Relaxed surfaces of Ba5Ge2N6 (C2/c)

Miller indices refer to the conventional cell with roughly a = 10.6 Å, b = 6.9 Å, c = 14.3 Å, beta = 99.9°. A slab's termination, or an adsorbate's site, needn't be the most stable one. Unless it was free, the lattice is the bulk crystal's, which may come from another functional.

A (110) slab (20 Ba, 8 Ge and 24 N atoms), relaxed in r2SCAN+rVV10:
52
Lattice="6.3426 0 0 -2.0577 14.1247 0 0 0 26.3234" pbc="T T F"
Ba 4.499 10.481 7.917
Ba 5.361 0.105 8.434
N 0.001 8.968 8.366
Ge 1.504 7.973 8.603
Ba 2.545 3.836 8.677
N 0.8 2.011 8.828
N 1.374 6.213 8.917
N 3.008 8.822 9.149
N -0.42 13.117 9.132
Ba 4.916 6.734 9.252
Ge 1.892 0.793 9.707
Ba 1.195 11.042 9.718
N 3.596 1.413 9.99
N 3.396 12.147 10.366
Ba 5.646 2.662 10.849
Ge -1.264 12.74 10.842
N 3.935 4.773 11.038
N 1.048 0.4 11.499
Ba 1.882 6.554 11.545
Ba 4.127 9.645 11.485
N -0.299 11.571 11.946
Ba 1.852 13.584 12.133
N -0.999 7.319 12.211
Ba 2.36 2.893 12.439
Ge 5.009 5.444 12.408
N 0.246 4.473 12.734
N 2.776 8.544 13.59
Ge 4.355 7.573 13.915
Ba 0.661 10.124 13.885
N 4.02 5.697 14.112
Ba -0.888 13.557 14.19
N 3.321 1.446 14.378
Ba 5.237 3.371 14.838
Ba 1.139 6.463 14.778
N 1.973 12.616 14.824
N -0.913 8.243 15.286
Ge 4.285 0.277 15.481
Ba 3.718 10.355 15.474
N 5.968 0.87 15.958
N -0.575 11.604 16.333
Ba 1.826 1.974 16.605
Ge 1.129 12.223 16.616
Ba 4.448 6.283 17.072
N 0.013 4.195 17.175
N 1.383 14.024 17.191
N 1.648 6.804 17.407
N 2.222 11.006 17.495
Ba 0.476 9.181 17.647
Ge 1.517 5.043 17.721
Ba 4.003 12.912 17.89
N 3.02 4.049 17.957
Ba 4.865 2.536 18.406

A (11-1) slab (20 Ba, 8 Ge and 24 N atoms), relaxed in r2SCAN+rVV10:
52
Lattice="6.3426 0 0 0.4819 14.7525 0 0 0 27.0826" pbc="T T F"
Ba 3.066 3.917 7.877
N 0.957 2.624 8.569
Ba 5.507 0.5 8.974
Ba 2.087 7.784 9.278
N 3.946 5.851 9.435
N 5.4 8.769 9.747
Ba 6.685 11.087 9.847
Ge 1.956 1.753 9.876
N 3.693 2.391 9.886
N 2.156 14.649 9.979
Ba 5.795 3.85 10.237
Ge 5.059 7.015 10.395
N 2.555 10.19 10.586
N 0.318 6.301 11.079
Ge 4.207 9.465 11.116
Ba 3.615 12.738 11.204
N 5.914 14.141 11.473
Ba 2.479 4.805 11.577
Ge 0.797 0.099 11.697
N 1.081 2.025 11.658
N 3.86 7.72 11.853
N 5.274 10.626 12.101
Ba 1.143 8.603 12.52
Ba 3.89 1.316 12.584
N 2.259 14.144 13.12
Ba 6.608 12.3 13.528
Ba 5.296 5.971 13.555
N 3.302 4.127 13.963
Ba 1.189 2.202 14.499
Ba 4.418 9.668 14.562
N 0.287 7.645 14.981
N 1.701 10.551 15.229
N 3.998 1.494 15.424
Ge 4.282 3.419 15.386
Ba 3.082 13.466 15.506
N 5.989 4.13 15.61
Ba 1.946 5.533 15.878
Ge 1.353 8.806 15.966
N 5.243 11.97 16.004
N 3.006 8.081 16.497
Ge 0.502 11.256 16.688
Ba 6.108 14.421 16.846
N 3.405 3.622 17.103
N 1.386 1.127 17.196
Ge 3.123 1.766 17.206
Ba 5.218 7.184 17.236
N 6.503 9.501 17.336
N 1.615 12.42 17.647
Ba 3.474 10.487 17.804
Ba 5.915 3.018 18.108
N 4.122 0.895 18.514
Ba 2.495 14.354 19.205

A (11-2) slab (30 Ba, 12 Ge and 36 N atoms), relaxed in r2SCAN+rVV10:
78
Lattice="6.3426 0 0 3.0214 17.4161 0 0 0 29.0928" pbc="T T F"
Ba 2.782 14.657 8.046
Ba 5.584 6.885 8.433
Ba 4.544 11.238 8.516
N 6.424 3.134 8.632
N 8.837 17.381 8.595
N 7.842 12.347 8.742
Ge 0.503 1.423 8.926
Ba 6.188 16.571 8.911
Ba 3.938 3.099 9.029
N 5.011 13.995 9.043
N 6.39 9.402 9.223
N 3.501 5.807 9.471
Ge 7.479 10.818 9.803
Ge 6.625 13.408 9.815
N 1.9 1.142 10.132
Ba 1.933 7.72 10.51
N 7.638 14.828 10.467
Ba 1.222 4.19 10.74
N 2.728 10.314 10.688
N 6.037 6.476 10.975
N 6.223 11.909 10.981
Ge 4.368 5.682 11.12
Ba 2.929 16.674 11.228
Ba 3.547 12.98 11.309
Ba 4.964 9.103 11.629
N 4.285 3.904 11.828
N 3.378 6.46 12.621
Ba 2.691 1.173 12.671
Ba 7.749 10.822 13.084
Ba 6.886 14.681 13.124
Ge 3.324 4.673 13.371
N 4.258 15.679 13.412
N 1.671 3.869 13.516
N 7.903 17.414 13.507
Ba 5.788 2.617 13.801
Ba 6.489 6.202 13.81
N 2.719 12.904 13.943
N 5.844 9.108 14.135
Ge 3.083 16.858 14.463
Ge 3.754 14.277 14.629
N 4.315 4.611 14.958
N 1.097 0.814 15.15
Ba 3.669 7.517 15.283
Ba 4.37 11.102 15.292
N 2.145 9.85 15.577
N 5.277 13.721 15.586
Ge 6.834 9.046 15.722
N 8.921 15.456 15.681
Ba 2.409 2.896 16.009
Ba 6.294 16.454 15.969
Ba 7.467 12.545 16.422
N 6.78 7.259 16.472
N 5.873 9.815 17.265
Ba 5.194 4.616 17.463
Ba 0.269 0.738 17.784
Ba 3.908 14.46 17.865
Ge 5.791 8.036 17.972
N 3.935 1.81 18.112
N 4.122 7.242 18.117
N 1.088 3.405 18.405
Ba 2.594 9.528 18.352
Ba 1.883 5.999 18.583
N 5.542 16.307 18.626
N 8.258 12.577 18.96
Ge 3.533 0.311 19.278
Ge 2.68 2.901 19.29
N 6.658 7.912 19.622
N 3.769 4.317 19.87
N 8.168 17.14 20.05
Ba 6.22 10.619 20.063
Ge 3.312 12.296 20.167
Ba 6.991 14.564 20.181
N 2.316 1.371 20.351
N 3.735 10.585 20.461
N 4.343 13.754 20.498
Ba 5.614 2.481 20.577
Ba 4.574 6.833 20.66
Ba 4.055 16.477 21.047

A (112) slab (30 Ba, 12 Ge and 36 N atoms), relaxed in r2SCAN+rVV10:
78
Lattice="6.3426 0 0 -0.7942 19.1292 0 0 0 28.5597" pbc="T T F"
Ba 0.16 1.755 8.023
Ba 1.373 9.474 8.442
Ba 4.528 4.716 8.524
N 0.892 4.096 8.554
Ba 0.405 14.094 8.584
N 3.163 13.401 8.84
Ge 1.31 5.709 9.248
N 0.128 7.066 9.35
N 0.705 11.699 9.275
N 4.397 2.184 9.407
Ge 2.441 12.016 9.894
Ba 2.069 18.68 9.983
N 3.192 10.312 10.143
N 2.841 5.8 10.254
Ge 3.515 14.476 10.312
N 0.537 0.652 10.369
N 2.599 16.129 10.405
Ba 4.455 8.223 10.613
Ge 5.319 1.584 10.915
N 5.277 14.635 10.874
Ba 2.044 2.979 10.99
Ba 5.422 11.801 11.242
Ba 4.925 17.317 11.199
N 2.701 13.047 11.555
Ba 1.261 7.414 12.039
N 4.093 0.595 12.099
Ba 1.038 15.091 12.235
N 5.813 2.799 12.302
Ba 4.299 5.161 12.545
N -0.311 9.459 12.962
Ba 2.734 10.717 13.011
N 3.471 7.736 13.216
Ge 4.43 1.991 13.425
Ba 1.128 0.624 13.529
N -0.498 17.131 13.589
N 2.945 3.096 13.663
Ba 4.082 14.423 13.728
Ge 5.115 8.043 14
N -0.201 6.479 14.129
N 4.968 12.076 14.43
Ge -0.348 10.511 14.56
Ba 0.685 4.131 14.831
N 1.822 15.458 14.897
N 5.265 1.423 14.971
Ba 3.639 17.931 15.031
Ge 0.336 16.564 15.134
N 1.296 10.819 15.344
Ba 2.033 7.837 15.548
N 5.078 9.096 15.598
Ba 0.468 13.394 16.015
Ba 3.729 3.464 16.325
N 5.296 15.755 16.257
Ba 3.505 11.14 16.521
N 0.674 17.96 16.461
N 2.066 5.508 17.005
Ba 5.687 6.754 17.318
Ba 6.185 1.238 17.36
Ba 2.722 15.576 17.57
Ge -0.552 16.971 17.645
N 5.832 3.92 17.686
Ba 0.312 10.331 17.947
N 2.168 2.425 18.154
Ge 1.252 4.078 18.248
N 4.229 17.903 18.191
N 1.926 12.754 18.305
N 1.574 8.242 18.417
Ba 1.903 19.004 18.577
Ge 2.326 6.538 18.665
N 4.639 11.489 19.21
N 0.37 16.371 19.153
N 4.062 6.856 19.285
Ge 3.457 12.846 19.311
N 1.603 5.153 19.72
Ba 4.362 4.461 19.975
Ba 0.238 13.839 20.035
N 3.875 14.458 20.006
Ba 3.393 9.081 20.117
Ba 4.606 16.8 20.536
